Relaxed point defects in YSc3O6 (Ia-3)

Each is one defect in a periodic cell, named by the atoms that it adds and removes. Nearby atoms may have rearranged, and its site needn't be the most stable one. Unless it was free, the lattice is the bulk crystal's, which may come from another functional.

Zr in place of one Sc atom (O48Sc23Y8Zr, charge -1), loosely relaxed in r2SCAN:
80
Lattice="0 0 -10.0318 0 10.0318 0 10.0318 0 0" pbc="T T T"
Sc 2.497 2.794 -10.026
Y 0.004 5.045 -10.022
Y 5.001 5.011 -10.021
Sc 7.553 7.211 -9.997
Y 5.002 10.018 -10.01
O 3.493 1.295 -9.015
O 6.478 3.681 -8.998
O 1.515 6.359 -9.008
O 8.568 8.717 -9
O 1.364 9.08 -8.751
O 8.995 1.491 -8.733
O 1.01 3.539 -8.713
O 6.038 6.493 -8.709
O 3.971 8.513 -8.661
O 6.322 1.014 -8.534
O 3.685 3.965 -8.547
O 8.696 6.014 -8.549
Sc 4.981 2.476 -7.824
Sc 0.171 7.637 -7.744
Sc 2.178 4.989 -7.52
Sc 7.231 5.015 -7.535
Sc 7.831 10.016 -7.521
Zr 2.719 9.82 -7.37
Sc 10 2.515 -7.227
Sc 5.071 7.492 -7.189
O 1.323 1.114 -6.552
O 8.681 3.972 -6.482
O 3.68 6.036 -6.533
O 6.351 9.015 -6.495
O 0.962 6.33 -6.369
O 3.955 1.401 -6.332
O 6.002 3.479 -6.321
O 8.93 8.507 -6.339
O 8.565 1.295 -6.048
O 1.482 3.675 -6.021
O 6.496 6.318 -6.035
O 3.719 8.668 -5.967
Sc 2.39 7.283 -5.169
Y 0.111 9.913 -5.131
Y 5.083 0.023 -4.977
Sc 2.499 2.206 -4.998
Sc 7.528 2.787 -5.021
Y 4.987 5.018 -5.017
Y 10.018 4.969 -4.991
Sc 7.535 7.818 -5.003
O 6.529 1.327 -3.958
O 3.522 3.687 -3.99
O 8.531 6.311 -3.984
O 1.513 8.7 -3.912
O 1.032 1.468 -3.724
O 8.982 3.502 -3.682
O 4.006 6.492 -3.689
O 6.058 8.549 -3.673
O 1.308 6.038 -3.555
O 8.73 8.996 -3.55
O 3.715 1.027 -3.51
O 6.323 3.996 -3.527
Sc 5.018 2.516 -2.793
Sc 0.002 7.517 -2.823
Sc 2.2 0.002 -2.512
Sc 2.809 5.042 -2.537
Sc 7.816 5.01 -2.494
Sc 7.237 10.008 -2.505
Sc 0.005 2.502 -2.22
Sc 5.007 7.503 -2.213
O 8.688 1.046 -1.514
O 1.313 4.001 -1.504
O 6.333 6.031 -1.469
O 3.693 9.002 -1.474
O 6.02 1.478 -1.3
O 3.983 3.529 -1.317
O 9.003 6.506 -1.321
O 1.002 8.53 -1.337
O 1.457 1.331 -1.046
O 8.543 3.701 -1.01
O 3.532 6.328 -1.032
O 6.515 8.71 -1.001
Y 9.982 0 -0.064
Sc 2.499 7.833 -0.053
Sc 7.509 2.21 0

Zr in place of one Sc atom (O96Sc47Y16Zr, charge +1), relaxed in r2SCAN:
160
Lattice="-10.0318 -10.0318 0 -10.0318 0 -10.0318 0 -10.0318 -10.0318" pbc="T T T"
O -11.515 -11.36 -19.038
O -14.026 -13.566 -18.74
O -16.37 -16.092 -18.583
Sc -12.846 -15.045 -17.553
Sc -12.235 -10.032 -17.556
Sc -10.056 -7.511 -17.256
Sc -15.05 -12.54 -17.249
O -16.369 -14.033 -16.535
O -13.725 -11.057 -16.534
O -8.715 -9.038 -16.546
O -16.088 -18.603 -16.382
O -14.031 -16.54 -16.363
O -11.054 -11.514 -16.365
O -18.586 -16.388 -16.073
O -13.56 -13.729 -16.071
O -11.516 -8.704 -16.075
Sc -17.557 -12.847 -15.051
Sc -12.532 -17.247 -15.044
Y -15.043 -15.039 -15.042
Sc -12.544 -12.237 -15.047
Y -10.06 -10.028 -15.023
Y -4.988 -10.03 -15.017
Sc -7.525 -7.817 -15.013
Y -10.03 -5.019 -15.044
O -13.556 -18.739 -14.02
O -16.531 -16.367 -14.026
O -11.515 -13.726 -14.024
O -8.543 -11.347 -14.035
O -13.563 -8.711 -14.028
O -11.05 -16.534 -13.724
O -16.072 -13.563 -13.726
O -14.025 -11.516 -13.729
O -9.009 -8.54 -13.729
O -11.057 -6.504 -13.726
O -13.725 -16.072 -13.561
O -18.741 -14.028 -13.563
O -8.708 -14.025 -13.566
O -11.357 -11.058 -13.555
O -6.334 -9.004 -13.563
Sc -15.041 -17.551 -12.838
Sc -10.032 -12.541 -12.846
Sc -17.25 -15.048 -12.54
Sc -12.232 -15.048 -12.54
Sc -12.846 -10.027 -12.545
Sc -7.828 -10.033 -12.535
Sc -2.814 -10.036 -12.535
Sc -12.233 -5.016 -12.54
Sc -10.032 -17.555 -12.234
Sc -15.041 -12.544 -12.242
Sc -5.018 -12.543 -12.227
Sc -10.034 -7.519 -12.228
O -11.357 -19.037 -11.525
O -8.709 -16.071 -11.514
O -13.725 -14.024 -11.519
O -16.366 -11.059 -11.517
O -6.336 -11.053 -11.518
O -11.354 -9.008 -11.517
O -8.709 -6.036 -11.517
O -11.05 -13.562 -11.356
O -19.041 -11.524 -11.351
O -9.007 -11.515 -11.359
O -14.023 -8.54 -11.359
O -3.993 -8.548 -11.351
O -6.041 -6.501 -11.354
O -11.058 -3.528 -11.355
O -11.515 -16.369 -11.056
O -16.531 -13.728 -11.054
O -6.504 -13.726 -11.056
O -13.556 -11.356 -11.06
O -3.53 -11.353 -11.052
O -8.547 -8.709 -11.057
O -11.518 -6.336 -11.052
Sc -7.54 -17.236 -10.052
Sc -17.557 -12.247 -10.067
Y -15.02 -10.034 -10.062
Y -15.043 -15.056 -10.038
Y -10.036 -15.045 -10.029
Y -5.019 -15.044 -10.033
Sc -12.531 -12.848 -10.036
Sc -7.524 -12.232 -10.028
Y -10.029 -10.033 -10.03
Y -5.019 -10.031 -10.027
Sc -12.534 -7.83 -10.034
Sc -2.511 -7.827 -10.033
Sc -7.526 -7.217 -10.03
Y -10.03 -5.014 -10.036
Sc -12.546 -2.818 -10.034
O -8.544 -13.731 -9.009
O -11.519 -11.354 -9.01
O -16.549 -8.741 -8.995
O -6.503 -8.707 -9.008
O -13.564 -6.338 -9.006
O -3.528 -6.335 -9.01
O -8.555 -3.676 -9.008
O -9.013 -16.537 -8.713
O -14.031 -13.555 -8.718
O -16.088 -11.493 -8.698
O -6.039 -11.519 -8.71
O -1.022 -8.55 -8.715
O -11.058 -8.547 -8.71
O -9.009 -6.493 -8.709
O -11.358 -14.022 -8.547
O -8.71 -11.057 -8.547
O -13.734 -9.013 -8.547
O -3.693 -9.007 -8.546
O -6.338 -6.03 -8.544
O -11.354 -3.997 -8.544
O -8.715 -0.994 -8.536
Sc -10.029 -12.54 -7.829
Sc -15.014 -7.503 -7.833
Sc -5.019 -7.523 -7.831
Sc -10.056 -2.521 -7.825
Sc -7.83 -15.053 -7.524
Zr -17.246 -10.032 -7.525
Sc -12.231 -10.032 -7.524
Sc -7.218 -10.032 -7.524
Sc -7.831 -5.01 -7.524
Sc -2.814 -5.019 -7.526
Sc -10.029 -7.523 -7.219
Sc -4.983 -2.529 -7.215
O -13.735 -11.052 -6.501
O -8.71 -9.007 -6.503
O -11.358 -6.041 -6.501
O -1.323 -6.034 -6.504
O -6.338 -3.971 -6.496
O -9.009 -13.571 -6.339
O -11.058 -11.517 -6.338
O -6.039 -8.545 -6.339
O -3.994 -6.498 -6.34
O -9.014 -3.527 -6.335
O -6.516 -1.291 -6.053
O -6.502 -11.357 -6.04
O -11.519 -8.71 -6.038
O -8.543 -6.333 -6.04
O -3.532 -3.694 -6.043
Sc -12.534 -12.234 -5.015
Y -10.03 -10.031 -5.018
Y -5.019 -10.033 -5.021
Sc -7.524 -7.832 -5.019
Sc -2.514 -7.214 -5.014
Y -10.036 -5.019 -5.019
Y -5.019 -5.019 -5.015
Sc -7.54 -2.828 -4.996
O -8.547 -11.355 -3.991
O -6.503 -6.338 -3.992
O -1.486 -3.696 -3.997
O -9.007 -8.549 -3.69
O -6.04 -3.528 -3.695
O -3.991 -1.492 -3.69
O -11.354 -11.055 -3.53
O -6.336 -9.01 -3.53
O -3.694 -6.036 -3.533
Sc -10.034 -12.545 -2.821
Sc -5.018 -7.521 -2.822
Sc -7.828 -10.031 -2.513
Sc -7.214 -5.016 -2.508
O -3.694 -3.996 -1.485
O -6.04 -6.504 -1.321
O -8.544 -8.717 -1.013
Y -0.028 -0.004 -0.026

Zr in place of one Sc atom (O48Sc23Y8Zr, charge +1), loosely relaxed in HSE06:
80
Lattice="0 0 -10.0318 0 10.0318 0 10.0318 0 0" pbc="T T T"
O 3.513 1.293 -8.988
O 6.495 3.691 -9.003
O 1.475 6.357 -9.006
O 8.556 8.702 -9.008
O 9.008 1.476 -8.713
O 1.021 3.538 -8.709
O 6.03 6.503 -8.713
O 3.971 8.577 -8.693
O 6.332 1.023 -8.554
O 3.691 3.976 -8.553
O 8.703 6.038 -8.549
O 1.329 9.038 -8.535
Sc 5.046 2.529 -7.837
Sc 10.009 7.51 -7.827
Zr 2.828 -0.001 -7.527
Sc 2.199 5.016 -7.525
Sc 7.217 5.015 -7.525
Sc 7.833 10.03 -7.526
Sc 10.01 2.519 -7.223
Sc 5.046 7.501 -7.214
O 1.33 0.991 -6.517
O 8.703 3.991 -6.501
O 3.691 6.054 -6.497
O 6.332 9.007 -6.498
O 3.97 1.451 -6.357
O 6.03 3.527 -6.338
O 1.02 6.493 -6.341
O 9.007 8.555 -6.337
O 3.514 8.738 -6.064
O 8.555 1.327 -6.044
O 1.477 3.674 -6.045
O 6.495 6.339 -6.047
Y 5.04 0 -4.994
Y 10.011 0.003 -4.995
Sc 2.506 2.214 -4.984
Sc 7.527 2.819 -5.013
Y 5.018 5.02 -5.015
Y 10.03 5.009 -5.018
Sc 2.489 7.199 -5
Sc 7.529 7.825 -5.015
O 6.501 1.322 -3.993
O 3.537 3.692 -3.996
O 8.554 6.337 -3.995
O 1.484 8.712 -4
O 1.028 1.486 -3.694
O 9.009 3.532 -3.692
O 3.989 6.498 -3.694
O 6.041 8.547 -3.694
O 3.697 1.026 -3.538
O 6.34 3.992 -3.539
O 1.329 6.037 -3.543
O 8.707 9.003 -3.531
Sc 5.023 2.514 -2.814
Sc 10.028 7.515 -2.82
Sc 2.203 0.001 -2.509
Sc 7.221 0 -2.51
Sc 2.82 5.013 -2.51
Sc 7.833 5.015 -2.509
Sc 10.027 2.515 -2.198
Sc 5.022 7.515 -2.205
O 8.707 1.027 -1.489
O 1.328 3.993 -1.477
O 6.34 6.038 -1.481
O 3.696 9.003 -1.48
O 6.041 1.483 -1.324
O 3.989 3.532 -1.325
O 9.009 6.497 -1.327
O 1.027 8.544 -1.323
O 1.484 1.32 -1.018
O 8.553 3.693 -1.023
O 3.535 6.337 -1.024
O 6.501 8.708 -1.026
Sc 7.53 2.206 -0.003
Sc 2.489 2.832 -0.018
Y 5.018 5.01 -0.005
Y 10.029 5.019 -0.001
Sc 7.526 7.21 -0.007
Sc 2.508 7.817 -0.037
Y 5.037 10.031 -0.024
Y 10.01 10.03 -0.023

Zr in place of one Sc atom (O48Sc23Y8Zr, charge -1), relaxed in HSE06:
80
Lattice="0 0 -10.0318 0 10.0318 0 10.0318 0 0" pbc="T T T"
Sc 7.51 2.206 -10.031
Y 0.001 5.043 -10.021
Y 4.997 5.015 -10.019
Sc 7.552 7.204 -9.996
Y 5.003 10.023 -10.012
O 3.509 1.309 -9.029
O 6.473 3.679 -9.003
O 1.506 6.365 -9.008
O 8.573 8.714 -9.002
O 8.997 1.482 -8.73
O 1.011 3.545 -8.711
O 6.035 6.489 -8.703
O 3.967 8.529 -8.652
O 1.368 9.087 -8.742
O 3.681 3.966 -8.551
O 8.685 6.002 -8.562
O 6.325 1.011 -8.541
Sc 4.981 2.475 -7.834
Sc 0.174 7.639 -7.739
Sc 2.174 4.995 -7.521
Sc 7.224 5.011 -7.537
Sc 7.833 10.012 -7.522
Zr 2.721 9.821 -7.371
Sc 10.004 2.511 -7.226
Sc 5.063 7.491 -7.183
O 1.327 1.104 -6.546
O 8.679 3.967 -6.482
O 3.675 6.034 -6.523
O 6.354 9.01 -6.491
O 0.96 6.331 -6.371
O 3.956 1.399 -6.336
O 5.998 3.484 -6.324
O 8.931 8.512 -6.34
O 8.57 1.296 -6.053
O 1.477 3.671 -6.023
O 6.488 6.32 -6.036
O 3.712 8.668 -5.966
Sc 2.389 7.285 -5.17
Y 0.106 9.913 -5.126
Y 5.083 0.021 -4.984
Sc 2.501 2.205 -5.002
Sc 7.527 2.791 -5.023
Y 4.987 5.017 -5.015
Y 10.021 4.971 -4.992
Sc 7.536 7.819 -5.003
O 6.527 1.328 -3.958
O 3.527 3.685 -3.991
O 8.538 6.313 -3.984
O 1.507 8.699 -3.913
O 1.036 1.463 -3.724
O 8.983 3.507 -3.681
O 4.014 6.48 -3.68
O 6.059 8.555 -3.67
O 1.308 6.036 -3.556
O 8.729 8.991 -3.553
O 3.714 1.025 -3.523
O 6.325 3.995 -3.532
Sc 5.017 2.515 -2.797
Sc 0.004 7.516 -2.823
Sc 2.2 0.001 -2.515
Sc 2.812 5.043 -2.535
Sc 7.819 5.008 -2.495
Sc 7.235 10.007 -2.504
Sc 0.006 2.504 -2.217
Sc 5.011 7.502 -2.207
O 8.688 1.045 -1.508
O 1.314 4.005 -1.497
O 6.335 6.026 -1.463
O 3.692 9 -1.465
O 6.021 1.474 -1.304
O 3.989 3.538 -1.321
O 9.004 6.498 -1.324
O 1.004 8.538 -1.339
O 1.454 1.333 -1.049
O 8.547 3.697 -1.009
O 3.535 6.336 -1.03
O 6.509 8.708 -0.998
Y 9.986 -0.001 -0.061
Sc 2.499 2.802 0.001
Sc 2.496 7.839 -0.047

Zr in place of one Sc atom (O48Sc23Y8Zr, atomic moments summing to 0.7 μB), relaxed in HSE06:
80
Lattice="0 0 -10.0318 0 10.0318 0 10.0318 0 0" pbc="T T T"
Y 5.014 5.016 -10.026
Y 5.035 10.009 -10.019
O 3.513 1.318 -9.029
O 6.497 3.687 -9.01
O 1.478 6.328 -9.016
O 8.554 8.701 -9.014
O 9.019 1.484 -8.714
O 1.023 3.537 -8.711
O 6.047 6.495 -8.707
O 3.972 8.477 -8.745
O 6.364 1.018 -8.56
O 3.693 3.982 -8.551
O 8.708 6.033 -8.555
O 1.318 8.993 -8.563
Sc 5.03 2.493 -7.835
Sc 10.029 7.512 -7.836
Sc 2.204 5.015 -7.527
Sc 7.211 5.016 -7.525
Zr 2.862 10.03 -7.525
Sc 7.851 10.03 -7.526
Sc 10.029 2.517 -7.216
Sc 5.03 7.538 -7.217
O 1.318 1.036 -6.491
O 8.708 3.997 -6.498
O 3.692 6.049 -6.5
O 6.366 9.011 -6.489
O 3.975 1.55 -6.307
O 6.046 3.537 -6.345
O 1.024 6.494 -6.34
O 9.02 8.544 -6.337
O 8.554 1.329 -6.039
O 1.478 3.701 -6.037
O 6.498 6.342 -6.041
O 3.51 8.713 -6.021
Y 5.037 0.019 -5.032
Y 10.023 0 -5.01
Sc 2.494 2.216 -4.994
Sc 7.527 2.824 -5.018
Y 5.014 5.015 -5.026
Y 10.027 5.019 -5.018
Sc 2.5 7.198 -5.004
Sc 7.523 7.835 -5.019
O 6.499 1.329 -3.996
O 3.536 3.699 -3.987
O 8.55 6.34 -3.993
O 1.476 8.706 -4.001
O 1.015 1.472 -3.68
O 9.012 3.536 -3.693
O 3.995 6.49 -3.693
O 6.031 8.56 -3.697
O 3.696 1.025 -3.538
O 6.339 3.994 -3.542
O 1.323 6.039 -3.536
O 8.701 9.012 -3.538
Sc 5.014 2.508 -2.816
Sc 10.026 7.524 -2.825
Sc 2.202 -0.001 -2.51
Sc 7.203 -0.001 -2.51
Sc 2.82 5.014 -2.51
Sc 7.831 5.015 -2.51
Sc 10.025 2.506 -2.195
Sc 5.014 7.521 -2.204
O 8.701 1.018 -1.483
O 1.323 3.991 -1.484
O 6.34 6.035 -1.478
O 3.696 9.004 -1.483
O 6.029 1.469 -1.322
O 3.995 3.538 -1.326
O 9.012 6.493 -1.328
O 1.015 8.558 -1.341
O 1.476 1.323 -1.02
O 8.549 3.689 -1.027
O 3.536 6.329 -1.033
O 6.498 8.7 -1.024
Sc 7.523 2.195 0
Sc 2.499 2.83 -0.014
Y 10.026 5.01 -0.002
Sc 7.527 7.205 -0.002
Sc 2.493 7.812 -0.028
Y 10.023 10.03 -0.01

N in place of one O atom (NO47Sc24Y8, charge +3, atomic moments summing to 1.5 μB), loosely relaxed in r2SCAN:
80
Lattice="0 0 -10.0318 0 10.0318 0 10.0318 0 0" pbc="T T T"
Sc 7.502 2.191 -10.024
Y 0.007 5.034 -10.025
Y 4.986 5.026 -10.014
Sc 7.509 7.223 -10.007
Y 5.037 10.023 -10.011
Y 9.976 10.014 -9.992
Sc 2.524 7.768 -9.935
O 3.5 1.295 -9.046
O 6.506 3.704 -9.033
O 1.462 6.349 -8.99
O 8.515 8.706 -8.98
O 1.009 3.505 -8.757
O 8.991 1.477 -8.701
O 6.022 6.508 -8.71
O 3.983 8.548 -8.684
O 6.351 1.026 -8.571
O 3.675 3.969 -8.541
O 8.708 6.037 -8.545
O 1.297 9.019 -8.504
Sc 5.078 2.534 -7.89
Sc 10.005 7.517 -7.815
Sc 2.215 5.088 -7.567
Sc 2.805 10.012 -7.55
Sc 7.811 0.007 -7.526
Sc 7.219 5.024 -7.535
Sc 9.992 2.538 -7.258
Sc 5.022 7.509 -7.22
O 8.681 3.973 -6.494
O 3.701 6.048 -6.49
O 6.32 9.027 -6.481
O 1.355 1.128 -6.445
O 4.093 1.448 -6.416
O 6.024 3.547 -6.351
O 1.012 6.534 -6.324
O 9.019 8.574 -6.319
O 1.45 3.81 -6.149
O 6.536 6.371 -6.06
O 8.538 1.29 -6.024
O 3.48 8.725 -6.015
Sc 2.689 2.482 -5.482
Sc 7.524 2.782 -5.054
Y 0.009 9.986 -5.085
Y 5.017 9.971 -5.066
Y 9.998 5.028 -5.029
Y 5.085 5.082 -5.012
Sc 2.494 7.203 -5.013
Sc 7.524 7.846 -5.01
O 3.632 3.658 -4.064
O 6.327 1.347 -3.983
O 8.527 6.328 -3.974
O 1.435 8.709 -3.928
O 9.169 3.308 -3.778
N 1.916 1.483 -3.652
O 3.978 6.494 -3.682
O 6.026 8.546 -3.703
O 3.158 1.133 -3.557
O 6.426 4.01 -3.537
O 1.296 6.026 -3.534
O 8.716 9.047 -3.548
Sc 5.133 2.654 -2.787
Sc 9.965 7.474 -2.824
Sc 7.185 0.004 -2.512
Sc 2.81 5.014 -2.52
Sc 7.819 5.075 -2.455
Sc 2.104 9.668 -2.26
Sc 5.037 7.49 -2.202
Sc 9.937 2.571 -2.08
O 8.679 1.018 -1.473
O 1.316 3.976 -1.49
O 6.323 6.017 -1.481
O 3.734 8.986 -1.484
O 6.018 1.496 -1.324
O 3.981 3.554 -1.347
O 8.97 6.492 -1.317
O 0.98 8.411 -1.214
O 1.428 1.247 -1.121
O 8.558 3.693 -1.046
O 3.507 6.333 -1.019
O 6.505 8.706 -1.042
Sc 2.497 2.789 -0.019

N in place of one O atom (NO95Sc48Y16, charge -1), relaxed in r2SCAN:
160
Lattice="-10.0318 -10.0318 0 -10.0318 0 -10.0318 0 -10.0318 -10.0318" pbc="T T T"
O -11.512 -11.353 -19.051
O -14.029 -13.561 -18.741
O -16.373 -16.071 -18.579
Sc -12.852 -15.048 -17.557
Sc -12.226 -10.033 -17.554
Sc -15.047 -12.535 -17.249
Sc -10.023 -7.526 -17.248
O -8.716 -9.016 -16.592
O -16.369 -14.021 -16.534
O -13.729 -11.049 -16.535
O -16.055 -18.606 -16.389
O -14.026 -16.534 -16.367
O -11.066 -11.53 -16.384
O -18.571 -16.358 -16.092
O -13.563 -13.723 -16.074
O -11.53 -8.707 -16.081
Sc -12.531 -12.227 -15.052
Sc -12.537 -17.245 -15.047
Y -15.046 -15.045 -15.046
Sc -17.554 -12.85 -15.047
Y -15.044 -10.032 -15.044
Y -10.008 -10.01 -15.042
Sc -7.548 -7.832 -15.017
Y -10.018 -5.037 -15.031
O -13.541 -18.742 -14.028
O -16.512 -16.36 -14.012
O -11.518 -13.729 -14.031
O -8.553 -11.387 -14.032
O -13.563 -8.707 -14.021
O -11.046 -16.534 -13.727
O -16.065 -13.557 -13.727
O -14.028 -11.518 -13.726
N -8.994 -8.536 -13.728
O -11.1 -6.459 -13.706
O -13.712 -16.064 -13.569
O -18.732 -14.025 -13.558
O -8.71 -14.041 -13.562
O -11.362 -11.063 -13.57
O -6.28 -9.016 -13.542
Sc -10.023 -12.529 -12.856
Sc -15.038 -17.552 -12.849
Sc -7.861 -9.967 -12.578
Sc -17.242 -15.06 -12.533
Sc -12.224 -15.044 -12.542
Sc -12.837 -10.031 -12.54
Sc -2.811 -10.031 -12.539
Sc -12.235 -5.017 -12.536
Sc -9.994 -7.553 -12.264
Sc -10.029 -17.556 -12.231
Sc -15.044 -12.541 -12.233
Sc -5.025 -12.529 -12.228
O -11.345 -19.043 -11.517
O -8.707 -16.072 -11.518
O -13.722 -14.029 -11.516
O -16.367 -11.055 -11.518
O -6.335 -11.063 -11.506
O -11.372 -9.012 -11.496
O -8.695 -6.023 -11.497
O -11.055 -13.563 -11.357
O -19.036 -11.516 -11.357
O -9.022 -11.517 -11.354
O -14.035 -8.545 -11.353
O -3.98 -8.543 -11.354
O -11.052 -3.523 -11.354
O -6.025 -6.506 -11.344
O -11.513 -16.37 -11.055
O -16.523 -13.726 -11.052
O -6.509 -13.73 -11.052
O -13.558 -11.359 -11.055
O -3.527 -11.347 -11.051
O -8.54 -8.707 -10.994
O -11.554 -6.313 -11.03
Sc -7.522 -17.247 -10.032
Y -10.026 -15.042 -10.036
Sc -12.535 -12.85 -10.03
Sc -17.554 -12.237 -10.029
Sc -7.525 -12.217 -10.049
Y -20.055 -10.031 -10.028
Y -15.042 -10.036 -10.033
Y -10.034 -10.031 -10.034
Y -5.023 -10.025 -10.042
Sc -12.536 -7.827 -10.038
Sc -2.502 -7.835 -10.03
Sc -7.527 -7.209 -10.024
Y -10.041 -5.025 -10.034
Y -5.011 -5.016 -10.027
Sc -12.541 -2.814 -10.035
O -8.548 -13.719 -9.012
O -11.519 -11.359 -9.003
O -16.53 -8.712 -9.023
O -6.488 -8.702 -8.996
O -13.573 -6.339 -9
O -3.522 -6.338 -9.006
O -8.545 -3.7 -9.014
O -9.012 -16.531 -8.72
O -14.018 -13.565 -8.706
O -16.061 -11.525 -8.712
O -6.036 -11.509 -8.708
O -11.056 -8.545 -8.703
O -1.018 -8.545 -8.715
O -9.01 -6.495 -8.698
O -8.701 -1.036 -8.558
O -11.349 -14.029 -8.547
O -8.708 -11.052 -8.542
O -13.724 -9.015 -8.546
O -3.69 -9.01 -8.549
O -6.331 -6.033 -8.538
O -11.358 -3.991 -8.545
Sc -10.025 -12.541 -7.829
Sc -15.051 -7.532 -7.829
Sc -5.009 -7.526 -7.83
Sc -10.034 -2.507 -7.834
Sc -7.833 -15.045 -7.526
Sc -17.24 -10.028 -7.521
Sc -12.229 -10.031 -7.524
Sc -7.212 -10.031 -7.526
Sc -7.833 -5.014 -7.525
Sc -2.807 -5.018 -7.515
Sc -10.032 -7.525 -7.215
Sc -5.013 -2.509 -7.213
O -13.717 -11.06 -6.502
O -8.706 -9.009 -6.5
O -11.355 -6.037 -6.503
O -1.317 -6.034 -6.493
O -6.334 -3.996 -6.503
O -9.012 -13.561 -6.331
O -11.048 -11.514 -6.337
O -6.033 -8.543 -6.332
O -3.989 -6.5 -6.335
O -9.007 -3.535 -6.343
O -6.501 -11.351 -6.036
O -11.512 -8.709 -6.037
O -8.546 -6.339 -6.035
O -3.529 -3.696 -6.033
O -6.492 -1.329 -6.037
Sc -12.532 -12.234 -5.013
Y -15.041 -10.028 -5.017
Y -10.029 -10.032 -5.016
Sc -7.522 -7.833 -5.016
Sc -2.499 -7.214 -5.007
Y -10.032 -5.014 -5.018
Y -5.017 -5.018 -5.016
Sc -7.526 -2.816 -5.014
O -8.543 -11.354 -3.996
O -6.505 -6.34 -3.995
O -1.472 -3.685 -3.995
O -9.008 -8.548 -3.693
O -6.039 -3.532 -3.692
O -3.985 -1.49 -3.693
O -11.348 -11.05 -3.529
O -6.34 -9.011 -3.531
O -3.714 -6.033 -3.521
Sc -10.03 -12.543 -2.818
Sc -5.016 -7.524 -2.814
Sc -7.83 -10.035 -2.507
Sc -7.214 -5.016 -2.51
O -3.701 -3.983 -1.48
O -6.039 -6.499 -1.323
O -8.542 -8.71 -1.025
Y -5.015 -5.016 -0.001
